Relaxed structures: I4/mcm Zr2Si(101) on I-4 ZnGa2Se4(100)

4 cells of Zr2Si(101) on 2 of ZnGa2Se4(100), with [1-1-1] along [010]; the film is strained by +4.4% and +2.8% in the plane and −1.6% along its normal. The learned potential PET-MAD placed the film on the substrate, for up to three pairs of terminations. DFT then relaxed up to 6 Å on each side of the interface, with the rest of the substrate held and the rest of the film rigid, and the same atoms of each slab alone.

The interface (28 Ga, 56 Se, 24 Si, 14 Zn and 48 Zr atoms), relaxed in r2SCAN+rVV10:
170
Lattice="5.5327 0 0 0 21.7525 0 0 0 44.8" pbc="T T F"
Se 1.448 1.269 6.866
Se 1.448 12.146 6.866
Se 4.108 4.161 6.968
Se 4.108 15.038 6.968
Ga 2.735 2.649 8.215
Ga 2.735 13.525 8.215
Zn 0.331 0.429 8.704
Zn 0.331 11.305 8.704
Ga 5.198 5.013 8.794
Ga 5.198 15.889 8.794
Se 4.11 6.917 9.734
Se 4.11 17.793 9.734
Se 1.465 9.426 9.779
Se 1.465 20.302 9.779
Se 4.124 1.496 9.935
Se 1.405 3.945 9.924
Se 4.124 12.372 9.935
Se 1.405 14.821 9.924
Zn 2.758 5.484 11.246
Ga 0.014 8.172 11.248
Ga 2.786 10.86 11.23
Zn 2.758 16.36 11.246
Ga 0.014 19.049 11.248
Ga 2.786 21.737 11.23
Se 1.337 1.426 12.546
Se 1.337 12.303 12.546
Se 4.229 4.01 12.573
Se 4.229 14.886 12.573
Se 1.437 6.887 12.719
Se 4.061 9.427 12.684
Se 1.437 17.764 12.719
Se 4.061 20.303 12.684
Zn 0 0 14.013
Ga 2.766 2.719 14.013
Ga 0 5.438 14.013
Zn 0 10.876 14.013
Ga 2.766 13.595 14.013
Ga 0 16.314 14.013
Se 4.096 6.887 15.308
Se 1.472 9.427 15.343
Se 4.096 17.764 15.308
Se 1.472 20.303 15.343
Se 4.204 1.449 15.485
Se 1.295 3.989 15.45
Se 4.204 12.325 15.485
Se 1.295 14.865 15.45
Ga 2.766 0 16.78
Zn 2.766 5.438 16.78
Ga 0 8.157 16.78
Ga 2.766 10.876 16.78
Zn 2.766 16.314 16.78
Ga 0 19.034 16.78
Se 1.329 1.449 18.075
Se 4.238 3.989 18.109
Se 1.329 12.325 18.075
Se 4.238 14.865 18.109
Se 4.061 9.427 18.217
Se 4.061 20.303 18.217
Se 1.437 6.887 18.251
Se 1.437 17.764 18.251
Zn 0 0 19.546
Ga 2.766 2.719 19.546
Ga 0 5.438 19.546
Zn 0 10.876 19.546
Ga 2.766 13.595 19.546
Ga 0 16.314 19.546
Se 4.084 6.918 20.763
Se 1.509 9.455 20.823
Se 4.088 17.699 20.906
Se 1.496 20.355 20.903
Se 4.137 1.385 21.031
Se 1.262 3.963 20.969
Se 4.251 12.347 21.002
Se 1.293 14.881 21.006
Zn 2.733 5.487 22.214
Ga 0.02 8.164 22.218
Ga 5.519 19.081 22.249
Ga 2.793 10.885 22.276
Zn 2.74 16.263 22.406
Ga 2.674 0.044 22.47
Se 4.081 3.803 23.365
Se 1.71 12.585 23.554
Se 1.383 6.88 23.684
Se 4.175 9.479 23.719
Se 4.302 20.489 23.715
Se 1.384 17.838 23.826
Se 1.437 1.162 24.232
Se 3.938 15.387 24.337
Zn 5.438 11.431 24.572
Ga 5.499 5.076 24.744
Ga 2.996 2.723 25.333
Ga 3.608 13.071 25.272
Zn 3.134 19.054 25.273
Ga 5.333 17.064 25.658
Se 1.079 14.965 26.23
Se 4.39 0.332 26.566
Se 3.019 5.836 26.625
Se 1.705 10.662 26.659
Zr 2.911 16.579 27.043
Zr 1.527 0.269 27.059
Zr 4.336 11.18 27.23
Zr 0.175 5.823 27.289
Si 2.6 19.453 27.593
Si 1.386 3.22 27.66
Si 5.465 8.576 27.73
Si 4.21 13.926 27.727
Zr 4.177 2.596 27.915
Zr 2.762 8.124 27.851
Zr 1.513 13.145 27.966
Zr 5.447 18.774 27.956
Zr 0.12 15.922 29.061
Zr 4.15 21.341 29.206
Zr 2.809 5.092 29.293
Zr 1.424 10.452 29.395
Si 2.871 15.099 29.543
Si 1.385 20.584 29.548
Si 0.081 4.266 29.624
Si 4.242 9.69 29.652
Zr 1.506 1.694 29.949
Zr 2.839 17.999 29.915
Zr 0.133 7.149 30.05
Zr 4.289 12.546 30.044
Zr 4.167 2.377 31.23
Zr 0.004 18.681 31.205
Zr 2.792 7.823 31.254
Zr 1.446 13.263 31.251
Si 1.442 16.168 31.602
Si 0.063 21.608 31.621
Si 4.227 5.294 31.67
Si 2.856 10.739 31.703
Zr 1.467 4.508 32.044
Zr 4.237 15.384 31.999
Zr 2.827 20.82 32.011
Zr 0.084 9.937 32.071
Zr 1.491 1.72 33.283
Zr 0.107 7.158 33.283
Zr 4.257 12.596 33.283
Zr 2.874 18.035 33.283
Si 4.269 0.935 33.675
Si 2.886 6.373 33.675
Si 1.503 11.812 33.675
Si 0.12 17.25 33.675
Zr 4.317 3.833 34.052
Zr 2.934 9.271 34.052
Zr 1.551 14.709 34.052
Zr 0.167 20.147 34.052
Zr 1.459 4.542 35.35
Zr 0.076 9.98 35.35
Zr 4.225 15.418 35.35
Zr 2.842 20.857 35.35
Si 2.903 2.003 35.708
Si 1.52 7.441 35.708
Si 0.137 12.88 35.708
Si 4.287 18.318 35.708
Zr 0.146 1.172 36.125
Zr 4.296 6.61 36.125
Zr 2.913 12.049 36.125
Zr 1.529 17.487 36.125
Zr 4.378 3.764 37.27
Zr 2.995 9.203 37.27
Zr 1.612 14.641 37.27
Zr 0.229 20.079 37.27
Si 1.657 3.039 37.755
Si 0.274 8.477 37.755
Si 4.423 13.915 37.755
Si 3.04 19.353 37.755
Zr 2.995 0.495 37.97
Zr 1.612 5.933 37.97
Zr 0.229 11.371 37.97
Zr 4.379 16.809 37.97

The strained slab of I4/mcm Zr2Si(101) alone (24 Si and 48 Zr atoms), relaxed in r2SCAN+rVV10:
72
Lattice="5.5327 0 0 0 21.7525 0 0 0 24" pbc="T T F"
Zr 1.296 0.242 6.684
Zr 5.445 5.68 6.684
Zr 4.063 11.118 6.684
Zr 2.679 16.556 6.684
Si 1.308 3.176 6.916
Si 5.457 8.614 6.916
Si 4.074 14.053 6.916
Si 2.691 19.491 6.917
Zr 4.11 2.43 7.386
Zr 2.727 7.868 7.386
Zr 1.344 13.306 7.386
Zr 5.494 18.745 7.386
Zr 2.821 5.049 8.508
Zr 1.438 10.487 8.508
Zr 0.055 15.925 8.508
Zr 4.204 21.363 8.508
Si 0.052 4.189 8.951
Si 4.202 9.627 8.951
Si 2.819 15.066 8.951
Si 1.435 20.504 8.951
Zr 1.498 1.645 9.302
Zr 0.115 7.083 9.302
Zr 4.265 12.521 9.302
Zr 2.882 17.959 9.302
Zr 4.155 2.38 10.608
Zr 2.772 7.818 10.608
Zr 1.389 13.256 10.608
Zr 0.005 18.694 10.608
Si 4.204 5.273 10.985
Si 2.821 10.711 10.985
Si 1.437 16.149 10.985
Si 0.054 21.587 10.985
Zr 1.446 4.484 11.377
Zr 0.063 9.922 11.377
Zr 4.213 15.36 11.377
Zr 2.83 20.798 11.377
Zr 1.485 1.696 12.623
Zr 0.102 7.134 12.623
Zr 4.251 12.572 12.623
Zr 2.868 18.01 12.623
Si 4.263 0.911 13.015
Si 2.88 6.349 13.015
Si 1.497 11.787 13.015
Si 0.114 17.225 13.015
Zr 4.311 3.808 13.392
Zr 2.928 9.246 13.392
Zr 1.545 14.685 13.392
Zr 0.161 20.123 13.392
Zr 1.453 4.518 14.69
Zr 0.07 9.956 14.69
Zr 4.219 15.394 14.69
Zr 2.836 20.832 14.69
Si 2.897 1.979 15.048
Si 1.514 7.417 15.048
Si 0.131 12.855 15.048
Si 4.281 18.293 15.048
Zr 0.14 1.148 15.465
Zr 4.29 6.586 15.465
Zr 2.906 12.024 15.465
Zr 1.523 17.462 15.465
Zr 4.372 3.74 16.61
Zr 2.989 9.178 16.61
Zr 1.606 14.616 16.61
Zr 0.223 20.054 16.61
Si 1.651 3.014 17.095
Si 0.268 8.453 17.095
Si 4.417 13.891 17.095
Si 3.034 19.329 17.095
Zr 2.99 0.47 17.31
Zr 1.606 5.908 17.31
Zr 0.223 11.346 17.31
Zr 4.373 16.785 17.31
